Relaxed structures: P-6m2 TaN(10-10) on I41/amd HfSiO4(110)

10 cells of TaN(10-10) on 3 of HfSiO4(110), with [1-210] along [001]; the film is strained by +1.7% and −3.4% in the plane and +0.3% along its normal. The learned potential PET-MAD placed the film on the substrate, for up to three pairs of terminations. DFT then relaxed up to 6 Å on each side of the interface, with the rest of the substrate held and the rest of the film rigid, and the same atoms of each slab alone.

The interface (24 Hf, 50 N, 96 O, 24 Si and 50 Ta atoms), relaxed in r2SCAN+rVV10:
244
Lattice="3.2248 5.0152 0 -13.312 5.0152 0 0 0 44.8" pbc="T T F"
O -1.344 1.078 7.231
O -6.438 3.926 7.216
O -0.925 3.926 7.216
O -9.144 6.093 7.231
O -3.632 6.093 7.231
O -8.725 8.941 7.216
Si -1.143 2.507 8.013
Si -8.943 7.522 8.013
Si -3.43 7.522 8.013
Hf -10.558 5.014 8.274
Hf -5.045 5.014 8.274
Hf 0.467 5.013 8.274
O -2.492 2.213 8.965
O -5.32 2.814 8.983
O 0.192 2.814 8.983
O -10.292 7.228 8.965
O -4.78 7.228 8.965
O -7.608 7.83 8.983
O -9.127 4.593 9.67
O -3.614 4.593 9.67
O 1.898 4.593 9.67
O -11.995 5.442 9.659
O -6.482 5.442 9.659
O -0.97 5.442 9.659
Si -0.001 0.001 10.514
Hf -3.9 2.509 10.481
Hf 1.612 2.509 10.481
Si -7.801 5.016 10.514
Si -2.289 5.016 10.514
Hf -6.188 7.524 10.481
O -0.131 1.362 11.37
O -7.664 3.653 11.365
O -2.152 3.653 11.365
O -7.931 6.377 11.37
O -2.419 6.377 11.37
O -9.952 8.668 11.365
O -2.892 1.363 11.958
O -4.907 3.651 11.961
O 0.606 3.651 11.961
O -10.692 6.379 11.958
O -5.179 6.379 11.958
O -7.194 8.666 11.961
Hf -6.656 2.508 12.823
Hf -1.144 2.508 12.823
Si -10.556 5.015 12.823
Si -5.044 5.015 12.823
Si 0.469 5.015 12.823
Hf -8.944 7.523 12.823
O -11.86 4.574 13.681
O -6.348 4.574 13.681
O -0.835 4.574 13.681
O -9.252 5.457 13.681
O -3.74 5.457 13.681
O 1.773 5.457 13.681
O -5.204 2.066 14.284
O 0.308 2.066 14.284
O -2.596 2.949 14.284
O -7.491 7.081 14.284
O -10.396 7.965 14.284
O -4.883 7.965 14.284
Hf 0 0 15.142
Si -3.9 2.508 15.142
Si 1.612 2.508 15.142
Hf -7.8 5.015 15.142
Hf -2.288 5.015 15.142
Si -6.187 7.523 15.142
O -9.551 3.877 16
O -4.039 3.877 16
O 1.473 3.877 16
O -11.56 6.153 16
O -6.048 6.153 16
O -0.536 6.153 16
O -1.004 1.138 16.602
O -6.795 3.877 16.602
O -1.283 3.877 16.602
O -8.804 6.153 16.602
O -3.292 6.153 16.602
O -9.083 8.893 16.602
Si -6.656 2.508 17.46
Si -1.144 2.508 17.46
Hf -10.556 5.015 17.46
Hf -5.044 5.015 17.46
Hf 0.469 5.015 17.46
Si -8.944 7.523 17.46
O -2.448 2.066 18.318
O -5.352 2.949 18.318
O 0.16 2.949 18.318
O -10.248 7.081 18.318
O -4.735 7.081 18.318
O -7.639 7.965 18.318
O -9.104 4.574 18.92
O -3.591 4.574 18.92
O 1.921 4.574 18.92
O -12.008 5.457 18.92
O -6.496 5.457 18.92
O -0.983 5.457 18.92
Si 0 0 19.778
Hf -3.9 2.508 19.778
Hf 1.612 2.508 19.778
Si -7.8 5.015 19.778
Si -2.288 5.015 19.778
Hf -6.187 7.523 19.778
O -0.123 1.39 20.596
O -7.677 3.625 20.596
O -2.13 3.65 20.634
O -2.445 6.381 20.634
O -7.944 6.381 20.667
O -9.943 8.665 20.667
O -2.888 1.345 21.165
O -4.912 3.67 21.165
O 0.636 3.623 21.263
O -10.729 6.409 21.347
O -5.21 6.407 21.263
O -7.157 8.636 21.347
Hf -1.084 2.506 22.061
Si -5.082 5.001 22.051
Si 0.507 5.029 22.051
Hf -3.491 7.524 22.061
Si -10.556 5.015 22.183
Hf -8.944 7.523 22.231
O -6.457 4.549 22.773
O 1.882 5.482 22.773
O -0.819 4.628 22.908
O -3.756 5.402 22.908
O -11.902 4.526 22.97
O -9.21 5.505 22.97
O -5.216 2.189 23.418
O -2.584 2.826 23.418
O 0.132 2.198 23.816
O -4.707 7.832 23.815
O -7.466 7.06 23.949
O -10.42 7.985 23.948
Si -3.9 2.507 24.304
Hf -2.287 5.015 24.256
Hf -0.092 0.062 24.375
Hf -7.707 4.954 24.375
Si 1.439 2.645 24.794
Si -6.013 7.386 24.794
O 1.197 4.378 24.999
O -5.771 5.653 25
O -9.436 4.076 25.148
O -11.675 5.955 25.148
O -3.617 3.819 25.222
O -0.957 6.211 25.222
N -0.357 0.258 26.659
N 1.259 2.726 26.652
N -1.152 4.181 26.667
N -7.442 4.757 26.659
N -3.422 5.849 26.667
N -5.833 7.303 26.652
N -9.683 6.326 26.809
N -8.203 8.72 26.809
N -2.623 1.778 26.866
N -5.176 3.236 26.866
Ta 0.86 4.752 27.17
Ta -5.434 5.278 27.17
Ta -3.11 3.748 27.325
Ta -9.414 4.276 27.277
Ta -11.697 5.754 27.277
Ta -1.464 6.282 27.325
Ta -0.752 2.276 27.391
Ta -7.047 2.738 27.39
Ta -7.802 6.779 27.419
Ta -10.084 8.266 27.419
N 0.425 1.505 29.075
N -1.912 3.022 29.112
N -8.223 3.509 29.075
N 2.02 4.024 29.061
N -4.253 4.517 29.064
N -10.555 5.015 29.079
N -0.321 5.513 29.064
N -6.593 6.006 29.061
N -2.662 7.008 29.112
N -8.943 7.522 29.142
Ta -1.566 0.996 29.931
Ta -3.899 2.507 29.93
Ta 0.061 3.524 29.917
Ta -6.232 4.019 29.931
Ta -2.287 5.015 29.936
Ta -8.581 5.506 29.941
Ta -4.635 6.506 29.917
Ta -10.926 7.014 29.937
Ta -6.959 8.031 29.937
Ta -9.304 9.539 29.941
N -0.389 0.251 31.639
N -2.729 1.756 31.639
N 1.224 2.759 31.639
N -5.069 3.26 31.639
N -1.116 4.263 31.639
N -7.409 4.765 31.639
N -3.456 5.768 31.639
N -9.748 6.269 31.639
N -5.796 7.272 31.639
N -8.136 8.777 31.639
Ta -0.754 2.256 32.485
Ta -7.046 2.757 32.485
Ta -3.094 3.76 32.485
Ta -9.386 4.261 32.485
Ta 0.858 4.763 32.485
Ta -5.434 5.265 32.485
Ta -11.726 5.766 32.485
Ta -1.482 6.268 32.485
Ta -7.774 6.769 32.485
Ta -10.114 8.274 32.485
N 0.417 1.504 34.177
N -1.923 3.008 34.177
N -8.215 3.51 34.177
N 2.029 4.011 34.177
N -4.263 4.513 34.177
N -10.555 5.014 34.177
N -0.311 5.516 34.177
N -6.603 6.017 34.177
N -2.65 7.02 34.177
N -8.943 7.522 34.177
Ta -1.557 1.002 35.023
Ta -3.897 2.506 35.023
Ta 0.055 3.509 35.023
Ta -6.237 4.011 35.023
Ta -2.285 5.014 35.023
Ta -8.577 5.515 35.023
Ta -4.625 6.518 35.023
Ta -10.917 7.02 35.023
Ta -6.965 8.023 35.023
Ta -9.304 9.527 35.023
N -0.384 0.253 36.72
N -2.724 1.758 36.72
N 1.228 2.761 36.72
N -5.064 3.263 36.72
N -1.112 4.266 36.72
N -7.404 4.767 36.72
N -3.451 5.77 36.72
N -9.744 6.272 36.72
N -5.791 7.275 36.72
N -8.131 8.779 36.72
Ta -0.749 2.259 37.556
Ta -7.041 2.761 37.556
Ta -3.089 3.764 37.556
Ta -9.381 4.265 37.556
Ta 0.864 4.767 37.556
Ta -5.429 5.268 37.556
Ta -11.721 5.77 37.556
Ta -1.476 6.271 37.556
Ta -7.768 6.773 37.556
Ta -10.108 8.277 37.556

The strained slab of P-6m2 TaN(10-10) alone (50 N and 50 Ta atoms), relaxed in r2SCAN+rVV10:
100
Lattice="3.2248 5.0152 0 -13.312 5.0152 0 0 0 24" pbc="T T F"
N -0.389 0.251 6.593
N -2.728 1.755 6.593
N 1.224 2.758 6.593
N -5.068 3.26 6.593
N -1.116 4.263 6.593
N -7.408 4.764 6.593
N -3.456 5.767 6.593
N -9.748 6.269 6.593
N -5.796 7.272 6.593
N -8.136 8.776 6.593
Ta -0.752 2.257 7.196
Ta -7.044 2.759 7.196
Ta -3.092 3.761 7.196
Ta -9.384 4.263 7.196
Ta 0.86 4.764 7.196
Ta -5.432 5.266 7.196
Ta -11.724 5.768 7.195
Ta -1.48 6.269 7.196
Ta -7.772 6.771 7.196
Ta -10.112 8.275 7.195
N 0.418 1.505 8.952
N -1.922 3.01 8.952
N -8.214 3.511 8.952
N 2.031 4.013 8.952
N -4.262 4.514 8.952
N -10.554 5.016 8.952
N -0.309 5.517 8.952
N -6.602 6.019 8.952
N -2.649 7.022 8.952
N -8.942 7.524 8.952
Ta -1.558 1.004 9.792
Ta -3.898 2.509 9.792
Ta 0.054 3.512 9.792
Ta -6.238 4.013 9.792
Ta -2.286 5.016 9.792
Ta -8.578 5.518 9.792
Ta -4.625 6.521 9.792
Ta -10.918 7.022 9.792
Ta -6.965 8.025 9.792
Ta -9.305 9.53 9.792
N -0.387 0.253 11.501
N -2.727 1.757 11.501
N 1.225 2.76 11.501
N -5.067 3.262 11.501
N -1.115 4.265 11.501
N -7.407 4.766 11.501
N -3.455 5.769 11.501
N -9.747 6.271 11.501
N -5.795 7.274 11.501
N -8.135 8.779 11.501
Ta -0.753 2.257 12.347
Ta -7.045 2.759 12.347
Ta -3.093 3.762 12.347
Ta -9.385 4.263 12.347
Ta 0.86 4.765 12.347
Ta -5.433 5.266 12.347
Ta -11.725 5.768 12.347
Ta -1.48 6.269 12.347
Ta -7.773 6.771 12.347
Ta -10.113 8.275 12.347
N 0.418 1.505 14.039
N -1.922 3.01 14.039
N -8.214 3.511 14.039
N 2.031 4.013 14.039
N -4.261 4.514 14.039
N -10.554 5.016 14.039
N -0.309 5.517 14.039
N -6.601 6.019 14.039
N -2.649 7.022 14.039
N -8.941 7.523 14.039
Ta -1.556 1.003 14.885
Ta -3.896 2.508 14.885
Ta 0.057 3.511 14.885
Ta -6.235 4.012 14.885
Ta -2.283 5.015 14.885
Ta -8.575 5.517 14.885
Ta -4.623 6.52 14.885
Ta -10.915 7.021 14.885
Ta -6.963 8.024 14.885
Ta -9.303 9.529 14.885
N -0.383 0.255 16.582
N -2.723 1.76 16.582
N 1.23 2.763 16.582
N -5.062 3.264 16.582
N -1.11 4.267 16.582
N -7.402 4.769 16.582
N -3.45 5.772 16.582
N -9.742 6.273 16.582
N -5.79 7.276 16.582
N -8.13 8.781 16.582
Ta -0.747 2.261 17.418
Ta -7.04 2.762 17.418
Ta -3.087 3.765 17.418
Ta -9.38 4.267 17.418
Ta 0.865 4.768 17.418
Ta -5.427 5.27 17.418
Ta -11.719 5.771 17.418
Ta -1.475 6.273 17.418
Ta -7.767 6.774 17.418
Ta -10.107 8.279 17.418
